Relaxed structures from a DFT study of an O vacancy holding one H in amorphous In-Ga oxide (In:Ga = 1:2)

They can include metastable forms and reference structures, such as a clean host or a free molecule. Learned potentials proposed many of the starting structures, and made any amorphous part.

A periodic cell (Ga48HIn24O107, charge -1), relaxed in HSE06:
180
Lattice="13.0232 0 0 0 13.0232 0 0 0 13.0232" pbc="T T T"
O 1.623 4.727 0
In 6.615 13.006 0.044
O 0.51 7.263 0.146
O 2.241 10.489 0.089
Ga 9.308 8.153 0.438
O 9.621 10.046 0.415
Ga 11.386 10.544 0.365
O 9.276 3.389 0.524
O 2.77 0.846 0.624
O 8.51 6.373 0.564
O 0.51 2.248 0.681
O 12.03 4.431 0.733
Ga 3.172 12.05 0.69
O 8.809 12.581 0.908
Ga 7.462 3.44 1.009
In 3.548 4.818 1.204
Ga 0.496 5.759 1.24
In 2.4 8.469 1.162
O 11.057 1.391 1.304
O 6.702 1.78 1.329
O 6.953 9.583 1.483
In 5.916 7.646 1.64
Ga 8.301 10.861 1.635
O 0.691 12.706 1.716
Ga 12.007 2.957 1.991
O 5.23 5.664 2.015
O 12.059 10.218 1.954
Ga 1.543 1.352 2.113
O 2.197 6.344 2.052
O 6.635 12.221 2.185
O 9.436 8.34 2.35
O 4.31 8.799 2.305
O 3.805 11.715 2.354
In 9.972 0.15 2.654
O 7.649 4.134 2.735
O 2.79 3.694 2.787
In 5.561 10.53 2.823
O 1.792 9.328 2.901
Ga 6.705 0.886 3
O 12.891 5.356 2.984
In 0.618 11.065 3.005
O 9.983 5.724 3.088
O 0.246 2.297 3.158
O 9.321 11.187 3.195
O 6.945 6.978 3.35
O 2.834 1.144 3.392
O 10.756 3.04 3.476
Ga 6.224 5.161 3.527
Ga 8.766 7.089 3.463
In 10.721 9.566 3.46
O 8.41 1.084 3.719
Ga 9.274 4.079 3.664
Ga 3.874 2.585 3.876
In 1.733 5.185 3.923
Ga 11.562 6.165 3.961
Ga 3.405 12.515 4.007
O 5.281 1.077 4.147
O 11.887 7.931 4.058
Ga 3.236 9.159 4.135
O 11.263 0.11 4.33
O 5.211 3.822 4.288
O 6.875 9.847 4.444
O 1.699 11.977 4.465
O 12.367 10.399 4.592
O 4.25 10.75 4.586
In 12.183 2.036 4.891
O 4.379 7.986 5.096
O 8.773 7.316 5.282
Ga 0.165 8.641 5.255
O 8.763 4.427 5.372
O 3.085 5.401 5.403
O 0.838 6.728 5.47
In 6.518 7.929 5.477
O 1.945 9.075 5.51
O 0.544 3.999 5.553
O 6.349 5.649 5.558
O 10.027 9.965 5.583
In 8.108 10.995 5.579
Ga 11.251 11.672 5.56
In 9.012 1.29 5.71
O 3.445 2.58 5.733
O 11.188 5.664 5.752
Ga 4.693 4.804 5.951
O 0.677 1.449 6.175
O 3.611 12.749 6.168
In 5.293 1.546 6.298
O 7.333 2.223 6.281
Ga 4.722 11.259 6.297
O 6.313 12.233 6.299
O 9.53 12.396 6.336
O 10.73 2.14 6.446
Ga 1.776 2.876 6.414
Ga 12.886 5.487 6.436
In 2.853 7.264 6.381
In 1.511 12.634 6.394
Ga 9.416 5.986 6.456
Ga 7.299 4.069 6.575
O 12.636 11.8 6.769
O 12.306 8.498 6.955
Ga 10.507 8.94 7.055
O 5.449 3.685 7.242
O 4.175 5.981 7.634
O 4.804 10.034 7.701
O 8.5 4.901 7.815
O 9.665 7.453 7.768
Ga 6.79 9.291 7.839
O 7.845 10.916 7.823
O 2.053 3.364 8.14
O 2.222 8.29 8.129
O 5.561 0.924 8.22
Ga 11.012 1.862 8.226
O 0.103 5.762 8.208
H 6.795 6.799 8.188
Ga 6.664 12.408 8.231
O 10.542 10.315 8.299
Ga 9.487 11.866 8.625
Ga 12.601 12.06 8.561
O 1.199 12.971 8.58
In 0.25 7.852 8.651
O 11.076 0.068 8.751
O 8.217 0.224 8.934
O 12.31 3.025 8.88
In 3.848 4.177 8.888
Ga 5.479 6.506 8.894
Ga 3.566 9.249 8.876
Ga 0.785 4.284 9.239
O 9.748 2.627 9.4
O 12.922 10.52 9.547
Ga 8.612 4.453 9.646
O 7.394 9.023 9.573
O 4.561 7.914 9.734
In 9.036 7.709 9.803
O 5.634 11.958 9.76
Ga 5.096 0.861 9.979
O 2.293 5.144 9.974
O 7.315 3.247 10.106
Ga 11.199 10.043 10.116
Ga 1.659 0.635 10.193
Ga 8.106 1.568 10.238
O 5.209 5.236 10.198
O 11.063 8.193 10.194
O 3.053 10.385 10.243
O 4.484 2.672 10.266
Ga 11.293 3.499 10.381
O 7.918 6.077 10.392
O 9.833 11.221 10.486
O 0.666 7.835 10.645
O 3.425 0.305 10.666
O 12.845 4.591 10.905
O 10.053 4.749 10.909
O 1.484 2.306 11.042
Ga 4.532 11.262 11.036
Ga 5.759 3.746 11.217
O 6.438 1.148 11.294
Ga 7.267 9.779 11.308
In 1.198 10.522 11.282
O 0.753 12.575 11.384
In 1.808 6.295 11.538
Ga 4.711 8.043 11.561
O 5.439 9.711 11.627
O 9.13 0.946 11.682
O 11.661 2.323 11.807
O 8.347 8.364 11.836
Ga 12.227 7.877 11.852
O 12.273 9.758 11.983
O 7.613 11.432 11.994
In 3.309 2.044 12.072
Ga 7.365 6.188 12.146
Ga 9.374 12.113 12.081
Ga 0.386 3.413 12.253
O 3.186 7.586 12.441
O 6.899 4.394 12.566
O 5.892 7.145 12.623
O 4.379 3.629 12.733
O 4.718 12.112 12.667
O 11.188 12.208 12.693
Ga 10.135 1.951 12.809
O 10.857 7.232 12.872
In 12.796 0.419 12.984
In 10.216 5.231 12.996

A periodic cell (Ga48HIn24O107, charge +1), relaxed in r2SCAN:
180
Lattice="13.0232 0 0 0 13.0232 0 0 0 13.0232" pbc="T T T"
In 10.177 5.258 0.011
O 2.316 10.484 0.003
O 0.452 7.163 0.144
Ga 11.304 10.62 0.425
O 9.306 3.401 0.53
Ga 9.266 8.147 0.54
O 9.578 10.008 0.505
O 0.482 2.24 0.644
O 2.939 1.128 0.715
O 12.012 4.399 0.698
O 8.462 6.367 0.662
Ga 2.699 12.269 0.676
Ga 7.487 3.499 0.955
O 8.975 12.509 1.018
In 2.144 8.452 1.052
In 3.518 4.816 1.181
Ga 0.478 5.658 1.242
O 11.076 1.331 1.266
O 6.756 1.817 1.292
In 5.072 10.667 1.42
O 6.853 9.541 1.485
O 0.944 12.678 1.54
In 5.839 7.62 1.718
Ga 8.143 10.912 1.688
O 6.557 12.194 1.944
Ga 11.972 2.933 1.997
O 5.187 5.644 2.044
O 4.129 8.805 2.049
Ga 1.654 1.602 2.101
O 2.159 6.242 2.105
O 11.6 11.051 2.164
O 3.494 11.698 2.235
O 9.376 8.348 2.464
O 2.707 3.495 2.685
O 7.693 4.103 2.721
In 10.09 13.004 2.722
O 1.611 9.355 2.796
Ga 6.776 0.796 2.905
O 12.877 5.212 2.98
In 0.556 11.184 3.013
O 0.199 2.204 3.139
O 9.977 5.689 3.104
Ga 6.244 5.054 3.439
O 6.938 6.953 3.381
O 2.715 1.005 3.516
O 10.742 2.953 3.478
Ga 8.767 7.034 3.542
In 10.633 9.622 3.524
O 8.937 11.079 3.452
Ga 3.91 2.345 3.722
Ga 9.299 4.03 3.705
O 8.421 0.948 3.755
In 1.763 5.09 3.942
Ga 11.6 6.158 3.894
O 11.896 7.943 3.937
Ga 3.285 9.224 3.882
O 5.273 0.908 3.974
O 5.155 3.652 4.014
Ga 3.458 12.348 3.995
O 11.329 0.018 4.402
O 4.419 10.667 4.359
O 1.749 11.807 4.52
O 12.37 10.368 4.597
O 4.375 7.886 4.84
In 12.202 1.972 4.927
Ga 0.193 8.669 5.131
O 0.864 6.684 5.344
O 2 9.087 5.33
O 8.822 4.302 5.447
O 6.28 5.363 5.381
O 8.682 7.192 5.389
O 0.626 3.914 5.519
In 6.393 7.506 5.494
O 3.115 5.326 5.607
O 10.067 9.92 5.643
In 8.179 11.005 5.587
O 3.592 2.559 5.702
Ga 4.617 4.318 5.704
O 11.249 5.596 5.665
Ga 11.309 11.624 5.673
In 8.905 1.31 5.779
O 6.678 9.579 5.893
In 2.836 7.348 6.142
Ga 5.049 10.921 6.071
O 3.757 12.538 6.08
In 5.292 1.118 6.166
O 0.773 1.356 6.159
O 6.432 12.255 6.196
O 7.139 2.254 6.257
Ga 1.857 2.785 6.401
Ga 12.937 5.428 6.362
In 1.633 12.528 6.43
O 10.704 2.112 6.453
Ga 9.527 5.902 6.495
O 9.572 12.403 6.459
Ga 7.241 4.095 6.588
O 12.715 11.742 6.842
O 12.442 8.547 6.902
Ga 10.588 8.851 7.094
O 5.354 4.053 7.373
O 6.143 7.454 7.644
O 8.385 5 7.813
O 10.168 7.173 7.836
H 8.429 8.654 7.787
O 4.915 10.057 7.76
Ga 6.826 9.308 7.921
O 2.413 8.136 8.047
O 7.774 10.993 8.002
O 2.128 3.299 8.118
O 0.2 5.693 8.12
O 5.445 0.843 8.209
Ga 10.992 1.887 8.246
O 10.522 10.318 8.264
Ga 6.601 12.387 8.355
In 0.386 7.751 8.546
Ga 9.422 11.94 8.544
Ga 12.606 12.132 8.607
O 1.241 12.965 8.635
O 11.063 0.107 8.794
O 8.171 0.357 8.882
O 12.283 3.082 8.861
In 3.9 4.178 8.898
Ga 3.687 9.2 8.867
Ga 0.824 4.206 9.199
Ga 5.983 6.756 9.319
O 9.731 2.707 9.402
Ga 8.562 4.553 9.62
In 8.986 7.889 9.591
O 12.782 10.659 9.729
O 7.104 8.98 9.798
O 2.313 5.191 9.858
O 4.561 7.884 9.877
Ga 5.055 0.897 9.992
O 5.642 11.988 9.963
O 7.292 3.323 10.052
O 5.248 5.276 10.101
Ga 11.034 10.171 10.071
Ga 1.674 0.642 10.246
Ga 8.12 1.655 10.208
O 7.694 6.278 10.219
O 3.024 10.346 10.192
O 4.474 2.714 10.277
Ga 11.238 3.643 10.343
O 9.61 11.273 10.431
O 10.836 8.401 10.456
O 0.516 7.841 10.59
O 3.438 0.319 10.757
O 12.855 4.659 10.87
O 9.97 4.925 10.852
O 1.444 2.377 10.954
Ga 4.374 11.311 11.114
Ga 5.793 3.815 11.22
O 6.41 1.283 11.26
In 1.153 10.497 11.305
In 1.66 6.238 11.47
Ga 7.126 9.758 11.495
O 0.932 12.611 11.571
O 9.017 0.963 11.737
O 11.589 2.412 11.748
Ga 4.562 8.078 11.693
Ga 12.131 7.931 11.907
O 5.274 9.763 11.949
In 3.257 2.225 12.041
O 8.185 8.287 11.989
Ga 9.309 12.124 12.093
Ga 0.292 3.408 12.23
Ga 7.372 6.399 12.172
O 7.544 11.406 12.208
O 3.017 7.518 12.424
O 12.485 9.686 12.422
O 11.191 12.144 12.422
O 7.003 4.498 12.493
O 4.454 3.741 12.695
O 5.755 7.096 12.677
Ga 10.116 1.949 12.805
O 4.59 12.103 12.822
In 6.529 0.132 12.966
In 12.7 0.408 13.016
O 1.623 4.661 12.983
O 10.828 7.24 12.998

A periodic cell (Ga48HIn24O107, charge +1), relaxed in HSE06:
180
Lattice="13.0232 0 0 0 13.0232 0 0 0 13.0232" pbc="T T T"
In 12.708 0.401 0.021
O 0.467 7.184 0.151
Ga 11.31 10.602 0.42
O 9.307 3.406 0.504
Ga 9.287 8.128 0.538
O 9.587 9.99 0.506
O 0.474 2.236 0.648
O 8.499 6.343 0.641
O 2.918 1.116 0.703
O 12.012 4.402 0.71
Ga 2.699 12.264 0.697
Ga 7.501 3.5 0.954
In 2.151 8.472 1.028
O 8.991 12.485 1.034
In 3.517 4.797 1.199
Ga 0.484 5.672 1.241
O 11.067 1.334 1.274
O 6.776 1.812 1.279
O 6.841 9.552 1.51
In 5.087 10.686 1.457
O 0.942 12.668 1.556
In 5.822 7.625 1.723
Ga 8.159 10.896 1.695
O 6.569 12.207 1.94
Ga 11.965 2.931 1.995
O 5.176 5.652 2.045
O 4.132 8.816 2.043
Ga 1.657 1.608 2.109
O 2.169 6.219 2.106
O 11.629 10.981 2.158
O 3.508 11.704 2.246
O 9.382 8.342 2.465
O 2.702 3.479 2.687
O 7.691 4.103 2.722
In 10.07 13.011 2.729
O 1.635 9.368 2.768
Ga 6.781 0.809 2.898
O 12.88 5.249 2.981
In 0.552 11.163 3.021
O 0.192 2.207 3.139
O 9.967 5.699 3.131
Ga 6.24 5.059 3.433
O 6.928 6.958 3.374
O 2.732 1.001 3.509
O 10.742 2.966 3.478
Ga 8.754 7.041 3.544
In 10.634 9.617 3.529
O 8.942 11.07 3.459
Ga 3.916 2.344 3.736
Ga 9.297 4.04 3.712
O 8.421 0.952 3.759
In 1.753 5.089 3.935
Ga 11.592 6.162 3.905
Ga 3.281 9.221 3.875
O 5.297 0.943 3.982
O 5.134 3.676 4.01
O 11.88 7.945 3.966
Ga 3.43 12.338 4.011
O 11.326 0.007 4.382
O 4.397 10.666 4.372
O 1.722 11.817 4.525
O 12.364 10.363 4.606
In 12.194 1.952 4.913
O 4.378 7.902 4.859
Ga 0.173 8.665 5.155
O 1.984 9.069 5.303
O 6.276 5.368 5.376
O 0.853 6.685 5.362
O 8.66 7.187 5.387
O 0.638 3.923 5.511
O 8.812 4.304 5.45
In 6.392 7.508 5.501
O 3.114 5.343 5.574
O 10.069 9.923 5.648
In 8.183 10.996 5.599
O 3.593 2.564 5.705
Ga 4.608 4.331 5.699
O 11.243 5.594 5.672
Ga 11.302 11.625 5.667
In 8.89 1.309 5.78
O 6.685 9.58 5.894
O 0.773 1.371 6.143
In 2.825 7.35 6.123
Ga 5.055 10.911 6.071
O 3.742 12.545 6.069
In 5.29 1.105 6.165
O 6.422 12.247 6.2
O 7.134 2.255 6.263
O 10.696 2.092 6.437
Ga 1.857 2.796 6.397
Ga 12.931 5.418 6.357
O 9.556 12.408 6.437
In 1.621 12.549 6.427
Ga 9.512 5.903 6.491
Ga 7.231 4.098 6.584
O 12.709 11.767 6.832
O 12.443 8.55 6.93
Ga 10.587 8.861 7.106
O 5.334 4.083 7.371
O 6.184 7.458 7.651
O 8.378 4.987 7.817
O 10.15 7.178 7.823
H 8.456 8.684 7.775
O 4.917 10.044 7.755
Ga 6.838 9.314 7.93
O 2.427 8.127 8.034
O 7.775 11.005 8
O 2.126 3.311 8.113
O 0.2 5.681 8.111
O 5.443 0.842 8.206
Ga 10.984 1.893 8.233
O 10.528 10.335 8.265
Ga 6.602 12.392 8.359
In 0.412 7.721 8.533
Ga 9.423 11.945 8.558
Ga 12.599 12.137 8.598
O 1.231 12.976 8.633
O 11.059 0.113 8.77
O 8.168 0.354 8.894
O 12.279 3.076 8.855
In 3.896 4.163 8.91
Ga 3.694 9.193 8.87
Ga 0.822 4.209 9.2
Ga 5.995 6.741 9.31
O 9.729 2.704 9.398
Ga 8.566 4.539 9.62
In 8.987 7.878 9.57
O 12.785 10.673 9.725
O 7.155 8.999 9.801
O 2.314 5.189 9.861
O 4.592 7.887 9.872
O 5.617 11.986 9.947
Ga 5.05 0.887 9.991
O 7.306 3.319 10.098
O 5.25 5.269 10.089
Ga 11.042 10.17 10.068
Ga 1.667 0.654 10.244
Ga 8.116 1.644 10.225
O 7.698 6.282 10.224
O 3.027 10.335 10.2
O 4.489 2.712 10.286
Ga 11.244 3.629 10.338
O 10.81 8.409 10.45
O 9.642 11.293 10.438
O 0.488 7.773 10.568
O 3.43 0.332 10.759
O 9.979 4.915 10.838
O 12.857 4.639 10.865
O 1.457 2.38 10.965
Ga 4.388 11.291 11.122
Ga 5.785 3.83 11.229
O 6.413 1.246 11.254
In 1.149 10.546 11.298
In 1.667 6.232 11.475
Ga 7.145 9.752 11.506
O 0.901 12.635 11.557
O 9.024 0.959 11.748
Ga 4.575 8.074 11.688
O 11.589 2.419 11.753
Ga 12.134 7.93 11.884
O 5.292 9.755 11.927
In 3.262 2.21 12.04
O 8.168 8.278 12.025
Ga 9.322 12.125 12.103
Ga 0.297 3.405 12.232
Ga 7.375 6.404 12.184
O 7.56 11.406 12.207
O 3.01 7.548 12.396
O 12.474 9.692 12.37
O 6.975 4.508 12.514
O 11.198 12.149 12.461
O 4.424 3.74 12.695
O 5.756 7.101 12.69
Ga 10.124 1.95 12.806
O 4.599 12.082 12.829
In 6.53 0.117 12.964
O 1.612 4.672 12.982
In 10.197 5.248 13.001
O 10.844 7.229 12.975
O 2.293 10.505 13.017

A periodic cell (Ga48HIn24O107, charge +1), relaxed in r2SCAN:
180
Lattice="13.0232 0 0 0 13.0232 0 0 0 13.0232" pbc="T T T"
In 12.747 0.502 0.043
O 2.084 10.43 0.204
O 0.433 7.306 0.274
Ga 9.252 8.192 0.324
O 9.523 10.075 0.431
Ga 11.264 10.687 0.425
O 9.296 3.396 0.55
O 8.357 6.489 0.463
O 2.932 1.088 0.712
O 0.524 2.339 0.711
O 11.973 4.452 0.707
Ga 2.621 12.237 0.748
Ga 7.484 3.407 0.98
O 6.931 9.629 1.019
In 3.479 4.821 1.136
O 9.009 12.541 1.06
In 2.257 8.405 1.189
O 11.108 1.408 1.304
Ga 0.431 5.723 1.251
O 6.75 1.764 1.376
In 5.877 7.574 1.43
In 5.029 10.699 1.549
O 0.916 12.706 1.636
Ga 8.176 10.972 1.694
O 5.232 5.625 1.869
O 4.298 8.803 1.889
O 6.555 12.137 2.003
Ga 1.714 1.701 2.107
Ga 11.989 3.03 2.056
O 2.152 6.276 2.111
O 11.621 11.009 2.176
O 9.48 8.321 2.276
O 3.468 11.745 2.326
O 2.717 3.51 2.646
In 10.207 0.013 2.675
O 7.711 4.166 2.667
Ga 6.809 0.757 2.974
O 12.864 5.151 2.985
O 10.016 5.638 3.013
O 1.773 9.36 2.955
O 6.973 7.093 3.123
In 0.638 11.156 3.075
O 0.207 2.196 3.153
Ga 6.229 5.107 3.341
Ga 8.808 7.015 3.329
O 2.754 1.09 3.513
O 10.738 2.937 3.53
In 10.664 9.544 3.5
O 8.873 10.928 3.45
O 8.492 0.823 3.718
Ga 9.292 4.018 3.679
Ga 3.946 2.429 3.766
In 1.739 5.101 3.943
Ga 11.586 6.098 3.931
O 11.917 7.879 3.927
O 5.247 3.678 3.982
O 5.356 0.958 4.063
Ga 3.471 12.49 4.055
Ga 3.167 9.396 4.269
O 11.2 0.013 4.52
O 4.427 10.784 4.543
O 12.4 10.306 4.587
O 1.838 11.747 4.628
In 12.369 1.943 4.976
O 4.336 8.07 4.995
In 6.378 7.63 5.14
O 6.213 5.602 5.188
O 8.71 7.178 5.161
Ga 0.17 8.526 5.215
O 8.721 4.351 5.384
O 3.165 5.373 5.386
O 0.811 6.584 5.395
In 8.159 10.953 5.51
O 0.591 3.834 5.565
O 1.915 8.964 5.569
O 10.09 9.893 5.608
In 9.24 1.098 5.661
O 3.605 2.708 5.655
Ga 4.735 4.514 5.672
O 11.18 5.576 5.7
Ga 11.347 11.511 5.694
O 7.023 9.323 6.05
O 3.79 12.964 6.004
O 0.903 1.226 6.202
In 5.397 1.433 6.237
O 7.511 1.961 6.31
Ga 4.651 11.309 6.319
Ga 1.911 2.722 6.403
Ga 12.88 5.349 6.407
Ga 9.405 5.936 6.407
In 2.912 7.217 6.375
O 10.877 2.087 6.453
O 6.401 11.991 6.472
O 9.543 12.225 6.55
In 1.758 12.34 6.628
Ga 7.482 3.769 6.679
O 12.323 8.398 6.922
O 12.735 11.643 6.868
O 5.635 3.645 7.061
Ga 10.553 8.862 7.079
O 3.291 10.792 7.483
O 4.494 6.175 7.57
O 9.736 7.347 7.716
O 8.511 4.851 7.834
Ga 6.71 9.435 7.879
O 2.201 3.426 8.044
H 5.209 9.839 8.01
O 5.617 0.876 8.196
Ga 11.23 1.765 8.203
O 0.043 5.63 8.185
O 2.132 8.105 8.167
O 10.505 10.201 8.361
O 7.797 10.784 8.435
Ga 6.69 12.358 8.411
Ga 12.618 12.002 8.639
In 3.974 4.391 8.742
In 0.16 7.7 8.678
O 7.044 7.824 8.66
Ga 9.491 11.8 8.65
O 1.175 12.95 8.717
O 11.107 0.013 8.799
Ga 3.237 9.427 8.78
O 12.492 2.907 8.913
O 8.275 0.219 8.95
Ga 5.535 6.786 8.988
Ga 0.911 4.219 9.193
O 9.93 2.6 9.294
Ga 8.635 4.475 9.672
In 8.971 7.731 9.694
O 4.387 8.099 9.684
O 12.84 10.523 9.713
Ga 5.01 0.984 9.9
O 2.36 5.231 9.855
Ga 8.501 1.646 10.035
O 4.428 2.797 10.002
O 5.645 12.133 9.98
O 7.412 3.13 10.062
O 5.463 5.298 10.079
O 11.019 8.163 10.216
Ga 11.105 10.017 10.207
Ga 1.635 0.621 10.312
Ga 11.407 3.487 10.35
O 8.035 6.061 10.439
O 2.942 10.374 10.362
O 9.775 11.244 10.54
O 3.428 0.282 10.678
O 0.597 7.823 10.698
O 10.086 4.63 10.913
O 12.925 4.59 10.863
O 1.541 2.335 11.049
Ga 5.763 3.631 11.14
Ga 4.355 11.404 11.066
In 1.094 10.475 11.406
In 1.793 6.269 11.478
Ga 4.53 8.185 11.498
O 5.747 1.553 11.62
O 8.321 8.603 11.593
O 8.976 1.031 11.744
O 5.338 9.825 11.659
O 0.96 12.586 11.677
O 11.683 2.274 11.784
Ga 12.188 7.865 11.92
In 3.449 2.095 12.024
Ga 7.215 6.088 12.06
Ga 7.121 9.881 12.083
O 7.513 11.671 12.139
Ga 9.331 12.194 12.105
Ga 0.436 3.414 12.232
O 12.177 9.728 12.18
O 5.866 7.252 12.393
O 3.119 7.548 12.449
O 4.285 3.881 12.508
O 6.904 4.312 12.511
O 11.196 12.272 12.536
Ga 10.155 1.975 12.815
O 10.766 7.216 12.846
O 4.505 11.994 12.871
In 6.372 0.183 13.007
O 1.579 4.776 13.003
In 10.137 5.242 12.984

A periodic cell (Ga48HIn24O107, charge +1), relaxed in HSE06:
180
Lattice="13.0232 0 0 0 13.0232 0 0 0 13.0232" pbc="T T T"
In 12.749 0.491 0.066
O 2.106 10.453 0.182
O 0.45 7.298 0.253
Ga 9.264 8.179 0.321
O 8.386 6.47 0.443
O 9.527 10.06 0.425
Ga 11.267 10.666 0.436
O 9.296 3.402 0.522
O 2.897 1.079 0.702
O 0.513 2.332 0.71
O 11.966 4.456 0.733
Ga 2.612 12.236 0.779
Ga 7.496 3.408 0.973
O 6.925 9.645 1.034
In 3.477 4.806 1.139
O 9.032 12.512 1.084
Ga 0.433 5.724 1.247
In 2.26 8.42 1.164
O 11.099 1.407 1.307
O 6.78 1.756 1.364
In 5.851 7.583 1.429
In 5.038 10.716 1.54
O 0.901 12.671 1.641
Ga 8.18 10.963 1.714
O 5.214 5.642 1.861
O 4.296 8.826 1.853
O 6.561 12.146 2.007
Ga 1.72 1.737 2.11
Ga 11.972 3.024 2.055
O 2.16 6.27 2.098
O 11.62 10.967 2.187
O 9.489 8.319 2.277
O 3.491 11.755 2.33
O 2.707 3.508 2.643
In 10.208 0.025 2.68
O 7.705 4.167 2.662
O 1.79 9.38 2.925
Ga 6.823 0.762 2.972
O 12.878 5.188 2.991
O 10.008 5.644 3.032
O 0.195 2.193 3.147
O 6.972 7.113 3.098
In 0.616 11.139 3.087
Ga 6.22 5.118 3.32
Ga 8.803 7.021 3.325
O 2.777 1.091 3.487
O 10.728 2.946 3.523
In 10.657 9.536 3.514
O 8.855 10.895 3.473
O 8.505 0.818 3.72
Ga 9.285 4.028 3.683
Ga 3.955 2.428 3.779
In 1.743 5.123 3.936
Ga 11.58 6.101 3.935
O 5.215 3.712 3.958
O 11.903 7.879 3.953
O 5.397 1.011 4.08
Ga 3.436 12.481 4.06
Ga 3.159 9.395 4.257
O 11.208 -0.001 4.509
O 12.395 10.293 4.599
O 4.394 10.786 4.552
O 1.805 11.765 4.627
In 12.383 1.927 4.973
O 4.338 8.078 4.978
O 6.186 5.638 5.148
In 6.377 7.647 5.106
O 8.694 7.172 5.154
Ga 0.155 8.515 5.234
O 8.706 4.361 5.383
O 3.162 5.377 5.38
O 0.804 6.576 5.408
O 1.909 8.935 5.539
In 8.167 10.929 5.523
O 0.596 3.827 5.555
O 10.1 9.883 5.624
In 9.246 1.078 5.658
O 3.61 2.714 5.658
Ga 4.745 4.529 5.66
O 11.172 5.577 5.703
Ga 11.347 11.504 5.698
O 3.789 12.973 5.983
O 7.031 9.305 6.053
O 0.92 1.238 6.193
In 5.409 1.451 6.239
O 7.541 1.938 6.335
Ga 4.642 11.322 6.316
O 10.887 2.059 6.438
Ga 1.919 2.736 6.404
Ga 12.873 5.327 6.391
Ga 9.397 5.947 6.409
In 2.933 7.218 6.353
O 6.4 11.954 6.483
O 9.538 12.215 6.532
In 1.756 12.355 6.627
Ga 7.512 3.743 6.689
O 12.739 11.658 6.865
O 5.667 3.64 7.012
O 12.332 8.395 6.951
Ga 10.562 8.864 7.105
O 3.287 10.807 7.481
O 4.483 6.153 7.582
O 9.72 7.36 7.725
O 8.529 4.835 7.839
Ga 6.716 9.43 7.878
O 2.199 3.437 8.048
H 5.21 9.84 8
O 2.174 8.113 8.139
O 5.599 0.857 8.183
Ga 11.223 1.767 8.196
O 0.044 5.605 8.167
O 10.52 10.224 8.358
O 7.8 10.78 8.437
Ga 6.688 12.351 8.409
In 0.232 7.648 8.638
Ga 12.616 12.008 8.634
O 7.035 7.826 8.675
Ga 9.489 11.806 8.658
O 1.169 12.961 8.713
O 11.103 0.014 8.778
In 3.944 4.409 8.776
Ga 3.249 9.447 8.78
O 12.485 2.897 8.912
O 8.266 0.215 8.957
Ga 5.525 6.787 8.987
Ga 0.899 4.213 9.197
O 9.932 2.588 9.3
Ga 8.637 4.472 9.678
In 8.95 7.729 9.712
O 4.399 8.117 9.683
O 12.832 10.553 9.738
Ga 5.006 0.983 9.89
O 2.332 5.247 9.864
Ga 8.509 1.637 10.044
O 4.446 2.803 9.992
O 5.638 12.136 9.977
O 7.427 3.123 10.086
O 5.451 5.302 10.081
Ga 11.101 10.032 10.198
Ga 1.635 0.636 10.303
O 10.947 8.203 10.271
Ga 11.408 3.47 10.355
O 8.034 6.053 10.447
O 2.94 10.388 10.363
O 9.784 11.263 10.544
O 3.425 0.29 10.673
O 0.539 7.751 10.657
O 10.096 4.628 10.903
O 12.923 4.56 10.865
O 1.568 2.34 11.05
Ga 5.76 3.63 11.144
Ga 4.362 11.404 11.076
In 1.094 10.533 11.41
In 1.775 6.274 11.495
Ga 4.537 8.19 11.497
O 5.733 1.543 11.621
O 8.295 8.593 11.614
O 5.344 9.828 11.667
O 0.931 12.62 11.659
O 8.989 1.02 11.751
O 11.684 2.27 11.79
Ga 12.176 7.877 11.909
In 3.463 2.068 12.03
Ga 7.215 6.089 12.069
Ga 7.123 9.887 12.107
Ga 9.341 12.186 12.122
Ga 0.457 3.397 12.227
O 12.223 9.728 12.207
O 7.522 11.675 12.159
O 5.86 7.248 12.404
O 3.103 7.573 12.419
O 4.273 3.854 12.521
O 6.884 4.316 12.52
O 11.202 12.26 12.567
Ga 10.16 1.974 12.813
O 10.787 7.208 12.864
O 4.523 12.006 12.873
In 6.377 0.184 13.005
O 1.574 4.773 13.002
In 10.155 5.239 12.963
